Relaxed point defects in Ac6Te2RbP5 (R-3m)

Each is one defect in a periodic cell, named by the atoms that it adds and removes. Nearby atoms may have rearranged, and its site needn't be the most stable one. Unless it was free, the lattice is the bulk crystal's, which may come from another functional.

Ac in place of one Te atom (Ac49P40Rb8Te15, charge +2, atomic moments summing to 0.3 μB), relaxed in r2SCAN:
112
Lattice="-9.0813 0 0 -4.5406 -7.8646 0 -4.5406 -2.6215 54.0348" pbc="T T T"
Te -4.732 -2.684 1.612
Te -6.939 -6.453 1.774
Te -11.399 -6.436 1.84
Te -9.119 -2.567 1.869
Rb -2.675 -1.358 3.763
Rb -6.597 -1.187 4.124
Rb -4.698 -5.131 4.299
Rb -9.089 -5.21 4.392
Ac -9.705 -1.293 6.591
Te -8.479 -7.94 6.957
Te -11.355 -4.089 7.134
Te -7.078 -3.367 7.105
Ac -4.481 -2.62 9.233
Ac -11.316 -6.629 9.292
Ac -6.744 -6.573 9.432
Ac -9.038 -2.729 9.717
P -4.457 -5.276 10.919
P -9.082 -5.439 11
P -6.708 -1.359 11.029
P -2.318 -1.332 11.019
Ac -13.566 -7.88 12.948
Ac -9.041 -7.914 12.95
Ac -11.352 -3.983 12.958
Ac -6.728 -3.96 12.96
P -9.052 -2.682 14.526
P -11.339 -6.604 14.594
P -6.761 -6.603 14.582
P -4.512 -2.697 14.611
Ac -9.038 -5.273 16.485
Ac -4.501 -5.276 16.51
Ac -6.771 -1.341 16.5
Ac -2.225 -1.339 16.496
P -9.055 -7.912 18.135
P -11.315 -3.979 18.148
P -13.594 -7.921 18.153
P -6.794 -3.978 18.151
Ac -11.312 -6.577 20.042
Ac -6.773 -6.579 20.041
Ac -9.044 -2.646 20.042
Ac -4.5 -2.646 20.037
P -9.057 -5.287 21.712
P -4.518 -5.282 21.707
P -6.784 -1.35 21.71
P -2.251 -1.349 21.712
Ac -13.586 -7.881 23.581
Ac -9.048 -7.881 23.586
Ac -11.316 -3.947 23.582
Ac -6.778 -3.946 23.583
P -11.333 -6.579 25.27
P -6.789 -6.58 25.269
P -4.52 -2.651 25.27
P -9.062 -2.648 25.269
Ac -15.863 -9.179 27.124
Ac -11.321 -9.179 27.124
Ac -13.593 -5.249 27.127
Ac -9.051 -5.249 27.126
P -13.606 -7.882 28.829
P -9.065 -7.881 28.829
P -11.335 -3.945 28.828
P -6.794 -3.945 28.828
Ac -11.327 -6.548 30.664
Ac -6.787 -6.548 30.666
Ac -9.056 -2.619 30.667
Ac -4.517 -2.619 30.668
P -15.877 -9.177 32.383
P -11.338 -9.176 32.385
P -13.607 -5.248 32.385
P -9.068 -5.246 32.386
Ac -13.604 -7.851 34.206
Ac -9.06 -7.853 34.202
Ac -11.334 -3.916 34.204
Ac -6.79 -3.918 34.201
P -11.338 -6.544 35.935
P -6.802 -6.542 35.939
P -9.068 -2.613 35.937
P -4.531 -2.611 35.939
Ac -15.876 -9.152 37.739
Ac -11.338 -9.15 37.744
Ac -13.604 -5.22 37.74
Ac -9.069 -5.218 37.744
P -13.616 -7.84 39.495
P -9.07 -7.842 39.494
P -11.345 -3.906 39.498
P -6.8 -3.909 39.494
Ac -11.342 -6.522 41.284
Ac -6.802 -6.52 41.29
Ac -9.07 -2.587 41.285
Ac -4.532 -2.586 41.289
P -15.883 -9.139 43.066
P -11.348 -9.137 43.066
P -13.613 -5.207 43.064
P -9.079 -5.208 43.061
Ac -9.075 -7.818 44.843
Ac -11.342 -3.888 44.846
Ac -6.81 -3.89 44.839
Ac -13.614 -7.815 44.852
Te -11.353 -6.509 46.839
Te -6.825 -6.51 46.83
Te -9.087 -2.578 46.834
Te -4.554 -2.587 46.814
Rb -15.966 -9.139 49.244
Rb -11.364 -9.131 49.27
Rb -13.669 -5.185 49.262
Rb -9.102 -5.182 49.301
Te -13.751 -7.848 51.767
Te -9.129 -7.808 51.88
Te -11.463 -3.845 51.853
Te -6.839 -3.838 51.898
Ac -11.517 -6.531 53.675
Ac -13.725 -10.436 53.761
Ac -6.858 -6.492 53.78
Ac -9.142 -10.402 53.887

Ac in place of one Rb atom (Ac49P40Rb7Te16, charge +2), relaxed in r2SCAN:
112
Lattice="-9.0813 0 0 -4.5406 -7.8646 0 -4.5406 -2.6215 54.0348" pbc="T T T"
Ac -11.359 -3.939 0.086
Ac -6.832 -3.946 0.101
Ac -4.548 -0.016 0.082
Ac -13.631 -7.869 0.292
Te -4.55 -2.633 2.067
Te -11.248 -6.5 2.266
Te -6.941 -6.498 2.279
Te -9.093 -2.764 2.284
Rb -4.552 -5.262 4.581
Rb -6.823 -1.32 4.583
Rb -2.29 -1.325 4.587
Ac -9.091 -5.251 4.679
Te -6.923 -4.007 6.847
Te -9.111 -7.76 6.857
Te -11.275 -4.019 6.854
Te -13.642 -7.884 7.035
Ac -4.554 -2.633 8.998
Ac -11.375 -6.571 9.063
Ac -6.816 -6.574 9.064
Ac -9.098 -2.622 9.064
P -9.104 -5.265 10.728
P -4.569 -5.226 10.682
P -6.802 -1.358 10.68
P -2.335 -1.358 10.679
Ac -13.622 -7.863 12.648
Ac -9.084 -7.867 12.643
Ac -11.356 -3.932 12.643
Ac -6.806 -3.929 12.641
P -11.379 -6.578 14.303
P -6.821 -6.58 14.305
P -9.101 -2.628 14.305
P -4.557 -2.638 14.327
Ac -9.073 -5.234 16.237
Ac -4.535 -5.235 16.239
Ac -6.804 -1.306 16.24
Ac -2.264 -1.305 16.24
P -13.63 -7.875 17.93
P -9.091 -7.871 17.924
P -11.358 -3.948 17.924
P -6.823 -3.946 17.923
Ac -11.342 -6.545 19.834
Ac -6.8 -6.545 19.834
Ac -9.071 -2.61 19.834
Ac -4.53 -2.611 19.835
P -9.085 -5.249 21.539
P -4.545 -5.248 21.539
P -6.815 -1.319 21.539
P -2.274 -1.318 21.538
Ac -13.609 -7.853 23.428
Ac -9.069 -7.852 23.426
Ac -11.339 -3.922 23.427
Ac -6.799 -3.921 23.427
P -11.351 -6.557 25.151
P -6.811 -6.558 25.151
P -9.082 -2.625 25.151
P -4.54 -2.624 25.151
Ac -15.881 -9.165 27.018
Ac -11.34 -9.165 27.018
Ac -13.611 -5.233 27.019
Ac -9.07 -5.233 27.02
P -13.621 -7.867 28.763
P -9.081 -7.867 28.763
P -11.351 -3.934 28.762
P -6.81 -3.934 28.762
Ac -11.342 -6.544 30.611
Ac -6.802 -6.545 30.611
Ac -9.072 -2.614 30.613
Ac -4.531 -2.614 30.613
P -15.889 -9.174 32.376
P -11.348 -9.173 32.376
P -13.619 -5.243 32.378
P -9.078 -5.243 32.378
Ac -13.612 -7.858 34.21
Ac -9.072 -7.858 34.21
Ac -11.342 -3.922 34.208
Ac -6.801 -3.923 34.208
P -11.344 -6.547 35.993
P -6.804 -6.548 35.994
P -9.074 -2.618 35.996
P -4.534 -2.618 35.996
Ac -15.884 -9.167 37.805
Ac -11.343 -9.167 37.805
Ac -13.612 -5.238 37.807
Ac -9.072 -5.237 37.808
P -13.612 -7.858 39.608
P -9.071 -7.859 39.61
P -11.342 -3.923 39.609
P -6.799 -3.923 39.608
Ac -11.343 -6.547 41.395
Ac -6.802 -6.546 41.395
Ac -9.072 -2.616 41.396
Ac -4.532 -2.615 41.398
P -15.876 -9.163 43.223
P -11.341 -9.163 43.224
P -13.609 -5.235 43.224
P -9.069 -5.233 43.222
Ac -13.609 -7.853 45.002
Ac -9.067 -7.855 44.993
Ac -11.338 -3.921 44.993
Ac -6.799 -3.922 44.994
Te -11.34 -6.548 47.031
Te -6.811 -6.547 47.034
Te -9.077 -2.622 47.034
Te -4.535 -2.619 47.022
Rb -15.901 -9.179 49.481
Rb -11.342 -9.179 49.479
Rb -13.619 -5.238 49.478
Rb -9.081 -5.242 49.511
Te -13.621 -7.868 52.16
Te -9.082 -7.95 52.276
Te -11.433 -3.888 52.274
Te -6.728 -3.887 52.265
